Relaxed surfaces of Rh2SiAs (Pmn21)

Miller indices refer to the conventional cell with roughly a = 3.5 Å, b = 5.5 Å, c = 6.1 Å. A slab's termination, or an adsorbate's site, needn't be the most stable one. Unless it was free, the lattice is the bulk crystal's, which may come from another functional.

A (101) slab (6 As, 12 Rh and 6 Si atoms), relaxed in RPBE with the first 12 atoms held:
24
Lattice="5.561 0 0 0 7.1222 0 0 0 22.5294" pbc="T T F"
As 3.204 1.259 5.979
As 2.357 4.82 5.979
Rh 1.351 2.696 6.939
Rh 4.21 6.257 6.939
Rh 4.113 3.317 7.179
Rh 1.448 6.878 7.179
Si 5.206 1.235 7.837
Si 0.355 4.796 7.837
As 2.391 3.178 8.999
As 3.17 6.739 8.999
Rh 1.372 1.083 9.842
Rh 4.189 4.644 9.842
Rh 4.202 1.623 10.059
Rh 1.359 5.184 10.059
Si 0.29 3.141 10.948
Si 5.271 6.702 10.948
As 2.455 1.397 12.082
As 3.106 4.958 12.082
Rh 4.254 2.876 12.894
Rh 1.307 6.437 12.894
Rh 1.381 3.463 13.063
Rh 4.18 7.025 13.063
Si 0.373 1.378 13.642
Si 5.188 4.94 13.642

A (101) slab (6 As, 12 Rh and 6 Si atoms), relaxed in RPBE with the first 12 atoms held:
24
Lattice="5.561 0 0 0 7.1222 0 0 0 22.5294" pbc="T T F"
Si 0.376 1.375 6.331
Si 5.185 4.936 6.331
Rh 1.388 3.459 6.901
Rh 4.173 7.02 6.901
Rh 4.257 2.875 7.076
Rh 1.304 6.436 7.076
As 2.455 1.392 7.921
As 3.105 4.954 7.921
Si 0.31 3.149 8.999
Si 5.251 6.71 8.999
Rh 4.203 1.625 9.875
Rh 1.358 5.186 9.875
Rh 1.368 1.119 10.108
Rh 4.193 4.68 10.108
As 2.434 3.17 10.963
As 3.127 6.731 10.963
Si 5.195 1.224 12.172
Si 0.366 4.785 12.172
Rh 4.119 3.312 12.791
Rh 1.442 6.873 12.791
Rh 1.362 2.688 13.022
Rh 4.199 6.249 13.022
As 3.198 1.249 14.004
As 2.363 4.811 14.004

A (101) slab with H added as an adsorbate (12 As, 1 H, 24 Rh and 12 Si atoms), relaxed in RPBE with the first 24 atoms held:
49
Lattice="5.561 7.1222 0 -5.561 7.1222 0 0 0 22.5294" pbc="T T F"
As -3.204 4.82 5.979
As 2.357 4.82 5.979
As -2.357 8.381 5.979
As 3.204 8.381 5.979
Rh 1.351 2.696 6.939
Rh -1.351 6.257 6.939
Rh 4.21 6.257 6.939
Rh 1.351 9.818 6.939
Rh -1.448 3.317 7.179
Rh -4.113 6.878 7.179
Rh 1.448 6.878 7.179
Rh -1.448 10.439 7.179
Si -0.355 1.235 7.837
Si 0.355 4.796 7.837
Si -0.355 8.357 7.837
Si 0.355 11.919 7.837
As 2.391 3.178 8.999
As -2.391 6.739 8.999
As 3.17 6.739 8.999
As 2.391 10.3 8.999
Rh -1.372 4.644 9.842
Rh -4.189 8.205 9.842
Rh 1.372 8.205 9.842
Rh -1.372 11.766 9.842
Rh 4.199 8.746 10.044
Rh 1.361 12.299 10.037
Rh 1.36 5.186 10.051
Rh -1.362 8.74 10.056
Si 0.289 3.136 10.934
Si -0.3 6.7 10.94
Si 0.286 10.261 10.937
Si -0.277 13.828 10.938
As -2.449 4.951 12.079
As 3.126 4.996 12.082
As -3.179 8.528 12.147
As 2.467 8.536 12.084
Rh -4.258 6.411 12.826
Rh -1.285 2.88 12.878
Rh 1.296 6.457 12.872
Rh -1.323 10.015 12.873
Rh 1.39 3.51 12.986
Rh -1.395 7.034 13.048
Rh 4.198 7.062 13.031
Rh 1.366 10.593 13.046
Si -0.373 4.94 13.638
Si 0.354 8.516 13.606
Si -0.369 12.097 13.655
Si 0.373 1.398 13.871
H 0.783 1.406 15.323

A (101) slab with H added as an adsorbate (12 As, 1 H, 24 Rh and 12 Si atoms), relaxed in RPBE with the first 24 atoms held:
49
Lattice="5.561 7.1222 0 -5.561 7.1222 0 0 0 22.5294" pbc="T T F"
Si 0.376 1.375 6.331
Si -0.376 4.936 6.331
Si 0.376 8.497 6.331
Si -0.376 12.058 6.331
Rh 1.388 3.459 6.901
Rh -1.388 7.02 6.901
Rh 4.173 7.02 6.901
Rh 1.388 10.581 6.901
Rh -1.304 2.875 7.076
Rh -4.257 6.436 7.076
Rh 1.304 6.436 7.076
Rh -1.304 9.997 7.076
As -2.455 4.954 7.921
As 3.105 4.954 7.921
As -3.105 8.515 7.921
As 2.455 8.515 7.921
Si 0.31 3.149 8.999
Si -0.31 6.71 8.999
Si 0.31 10.271 8.999
Si -0.31 13.832 8.999
Rh 1.358 5.186 9.875
Rh -1.358 8.747 9.875
Rh 4.203 8.747 9.875
Rh 1.358 12.308 9.875
Rh -1.37 4.672 10.105
Rh -4.192 8.235 10.127
Rh 1.368 8.238 10.107
Rh -1.369 11.804 10.122
As 2.44 3.167 10.968
As -2.404 6.728 10.956
As 3.124 6.731 10.979
As 2.438 10.287 10.964
Si -0.374 1.244 12.139
Si 0.337 11.887 12.14
Si 0.35 4.791 12.174
Si -0.369 8.344 12.181
Rh -1.449 3.317 12.796
Rh -4.192 6.832 12.82
Rh 1.448 6.867 12.796
Rh -1.453 10.432 12.804
Rh 1.359 2.688 13.023
Rh -1.391 6.253 13.044
Rh 1.351 9.817 13.023
Rh 4.197 6.267 13.109
As -3.166 4.766 14.043
As 2.353 4.806 14.015
As -2.363 8.379 14.021
As 3.167 8.404 14.03
H 0.202 13.794 14.054

A (101) slab with S added as an adsorbate (12 As, 24 Rh, 1 S and 12 Si atoms), relaxed in RPBE with the first 24 atoms held:
49
Lattice="5.561 7.1222 0 -5.561 7.1222 0 0 0 22.5294" pbc="T T F"
As -3.204 4.82 5.979
As 2.357 4.82 5.979
As -2.357 8.381 5.979
As 3.204 8.381 5.979
Rh 1.351 2.696 6.939
Rh -1.351 6.257 6.939
Rh 4.21 6.257 6.939
Rh 1.351 9.818 6.939
Rh -1.448 3.317 7.179
Rh -4.113 6.878 7.179
Rh 1.448 6.878 7.179
Rh -1.448 10.439 7.179
Si -0.355 1.235 7.837
Si 0.355 4.796 7.837
Si -0.355 8.357 7.837
Si 0.355 11.919 7.837
As 2.391 3.178 8.999
As -2.391 6.739 8.999
As 3.17 6.739 8.999
As 2.391 10.3 8.999
Rh -1.372 4.644 9.842
Rh -4.189 8.205 9.842
Rh 1.372 8.205 9.842
Rh -1.372 11.766 9.842
Rh 1.358 5.19 10.057
Rh -1.357 8.747 10.056
Rh 4.193 8.732 10.123
Rh 1.368 12.302 10.063
Si 0.283 3.141 10.933
Si -0.277 6.706 10.962
Si 0.303 10.259 10.966
Si -0.281 13.809 10.951
As -2.404 4.95 12.071
As 3.097 4.95 12.086
As -3.103 8.529 12.073
As 2.435 8.468 12.087
Rh -1.359 2.838 12.937
Rh -4.237 6.431 12.868
Rh 1.292 6.415 12.942
Rh -1.292 9.993 12.888
Rh 1.348 3.469 13.005
Rh -1.387 7.024 13.03
Rh 4.196 6.993 13.069
Rh 1.408 10.554 13.09
Si 0.387 1.373 13.63
Si -0.345 12.049 13.62
Si 0.36 8.478 13.67
Si -0.369 4.954 13.866
S -1.547 3.865 15.232

A (101) slab with S added as an adsorbate (12 As, 24 Rh, 1 S and 12 Si atoms), relaxed in RPBE with the first 24 atoms held:
49
Lattice="5.561 7.1222 0 -5.561 7.1222 0 0 0 22.5294" pbc="T T F"
As -3.204 4.82 5.979
As 2.357 4.82 5.979
As -2.357 8.381 5.979
As 3.204 8.381 5.979
Rh 1.351 2.696 6.939
Rh -1.351 6.257 6.939
Rh 4.21 6.257 6.939
Rh 1.351 9.818 6.939
Rh -1.448 3.317 7.179
Rh -4.113 6.878 7.179
Rh 1.448 6.878 7.179
Rh -1.448 10.439 7.179
Si -0.355 1.235 7.837
Si 0.355 4.796 7.837
Si -0.355 8.357 7.837
Si 0.355 11.919 7.837
As 2.391 3.178 8.999
As -2.391 6.739 8.999
As 3.17 6.739 8.999
As 2.391 10.3 8.999
Rh -1.372 4.644 9.842
Rh -4.189 8.205 9.842
Rh 1.372 8.205 9.842
Rh -1.372 11.766 9.842
Rh 1.36 5.183 10.066
Rh -1.354 8.745 10.063
Rh 4.198 8.761 10.061
Rh 1.363 12.3 10.062
Si 0.294 3.132 10.96
Si -0.273 6.702 10.965
Si 0.295 10.273 10.955
Si -0.295 13.833 10.983
As 2.469 8.511 12.05
As -2.439 4.949 12.084
As 3.151 5.002 12.088
As -3.087 8.536 12.067
Rh 1.325 6.449 12.917
Rh -4.225 6.476 12.873
Rh -1.289 10.02 12.878
Rh -1.311 2.866 12.97
Rh 1.407 3.462 13.035
Rh -1.369 7.019 13.069
Rh 1.396 10.582 13.067
Rh 4.195 7.01 13.152
Si -0.333 4.934 13.648
Si 0.382 8.51 13.628
Si -0.324 12.087 13.684
Si 0.481 1.38 13.866
S 4.293 8.593 15.116
